Relaxed structures: Fm-3m Rh(110) on I41/amd TiO2(101)

4 cells of Rh(110) on 2 of TiO2(101), with [001] along [010]; the film is strained by −0.2% and −4.6% in the plane and +1.6% along its normal. The learned potential PET-MAD placed the film on the substrate, for up to three pairs of terminations. DFT then relaxed up to 6 Å on each side of the interface, with the rest of the substrate held and the rest of the film rigid, and the same atoms of each slab alone.

The interface (O48Rh36Ti24), relaxed in r2SCAN+rVV10:
108
Lattice="3.7853 0 0 0 10.2416 0 0 0 46.08" pbc="T T F"
O 3.781 0.949 6.943
O 1.888 6.07 6.943
O 1.89 3.062 7.575
O 3.783 8.183 7.575
Ti 3.782 2.561 7.797
Ti 1.889 7.681 7.797
O 3.782 4.516 8.347
O 1.89 9.636 8.347
Ti 1.884 4.893 8.365
Ti 3.777 10.013 8.365
O 3.784 1.625 9.306
O 1.891 6.746 9.306
O 1.891 4.502 10.404
O 3.784 9.622 10.404
Ti 0.004 1.137 11.201
Ti 1.897 6.258 11.201
O 1.893 1.54 11.327
O 0 6.661 11.327
O 0 3.019 11.882
O 1.893 8.139 11.882
Ti 1.893 3.386 12.028
Ti 0 8.506 12.028
O 0 0.108 12.762
O 1.893 5.229 12.762
O 1.893 3.053 13.933
O 0 8.174 13.933
Ti 1.893 4.897 14.666
Ti 0 10.018 14.666
O 1.893 0.143 14.812
O 0 5.264 14.812
O 0 1.62 15.4
O 1.893 6.74 15.4
Ti 1.893 1.986 15.546
Ti 0 7.107 15.546
O 1.893 3.83 16.279
O 0 8.951 16.279
O 1.893 1.654 17.45
O 0 6.775 17.45
Ti 1.893 3.498 18.184
Ti 0 8.618 18.184
O 0 3.865 18.33
O 1.893 8.985 18.33
O 0 0.221 18.917
O 1.893 5.341 18.917
Ti 1.893 0.588 19.063
Ti 0 5.708 19.063
O 1.893 2.431 19.796
O 0 7.552 19.796
O 1.893 0.255 20.968
O 0 5.376 20.968
Ti 1.893 2.099 21.701
Ti 0 7.219 21.701
O 3.784 2.477 21.843
O 1.893 7.598 21.843
O 1.896 3.94 22.446
O 3.781 9.061 22.447
Ti 0.001 4.312 22.574
Ti 1.89 9.434 22.574
O 1.866 1.037 23.298
O 0.023 6.158 23.298
O 0.027 3.992 24.498
O 1.865 9.113 24.498
Ti 1.801 0.725 25.21
Ti 0.09 5.846 25.21
O 3.709 1.185 25.293
O 1.965 6.307 25.293
Ti 3.639 2.993 26.151
Ti 2.036 8.114 26.152
O 1.798 2.51 26.328
O 0.091 7.632 26.327
O 3.754 4.798 26.769
O 1.917 9.919 26.77
Rh 0.982 2.436 28.402
Rh 0.9 7.557 28.402
Rh 0.93 5.005 28.521
Rh 0.951 10.125 28.521
Rh 2.871 1.157 29.777
Rh 2.849 3.719 29.774
Rh 2.796 6.277 29.777
Rh 2.818 8.84 29.774
Rh 0.967 2.439 31.075
Rh 0.93 5 31.132
Rh 0.915 7.559 31.074
Rh 0.951 10.12 31.132
Rh 2.844 1.163 32.486
Rh 2.836 3.719 32.486
Rh 2.823 6.283 32.485
Rh 2.831 8.84 32.486
Rh 0.941 2.442 33.838
Rh 0.941 5.002 33.838
Rh 0.941 7.562 33.838
Rh 0.941 10.123 33.838
Rh 2.834 1.161 35.149
Rh 2.834 3.721 35.149
Rh 2.834 6.282 35.149
Rh 2.834 8.842 35.149
Rh 0.943 2.441 36.528
Rh 0.943 5.002 36.528
Rh 0.943 7.562 36.528
Rh 0.943 10.122 36.528
Rh 2.836 1.159 37.902
Rh 2.836 3.719 37.902
Rh 2.836 6.279 37.902
Rh 2.836 8.84 37.902
Rh 0.945 2.438 39.142
Rh 0.945 4.999 39.142
Rh 0.945 7.559 39.142
Rh 0.945 10.12 39.142

The strained slab of Fm-3m Rh(110) alone (Rh36), relaxed in r2SCAN+rVV10:
36
Lattice="3.7853 0 0 0 10.2416 0 0 0 24" pbc="T T F"
Rh 0.934 2.456 6.678
Rh 0.934 5.016 6.678
Rh 0.934 7.577 6.678
Rh 0.934 10.137 6.678
Rh 2.827 1.176 7.938
Rh 2.827 3.736 7.938
Rh 2.827 6.296 7.938
Rh 2.827 8.857 7.938
Rh 0.934 2.456 9.306
Rh 0.934 5.016 9.306
Rh 0.934 7.577 9.306
Rh 0.934 10.137 9.306
Rh 2.827 1.176 10.667
Rh 2.827 3.736 10.667
Rh 2.827 6.297 10.667
Rh 2.827 8.857 10.667
Rh 0.934 2.457 12.011
Rh 0.934 5.017 12.011
Rh 0.934 7.577 12.011
Rh 0.934 10.138 12.011
Rh 2.827 1.176 13.323
Rh 2.827 3.736 13.323
Rh 2.827 6.297 13.323
Rh 2.827 8.857 13.323
Rh 0.936 2.456 14.701
Rh 0.936 5.016 14.701
Rh 0.936 7.577 14.701
Rh 0.936 10.137 14.701
Rh 2.829 1.174 16.075
Rh 2.829 3.734 16.075
Rh 2.829 6.294 16.075
Rh 2.829 8.855 16.075
Rh 0.938 2.453 17.316
Rh 0.938 5.014 17.316
Rh 0.938 7.574 17.316
Rh 0.938 10.134 17.316
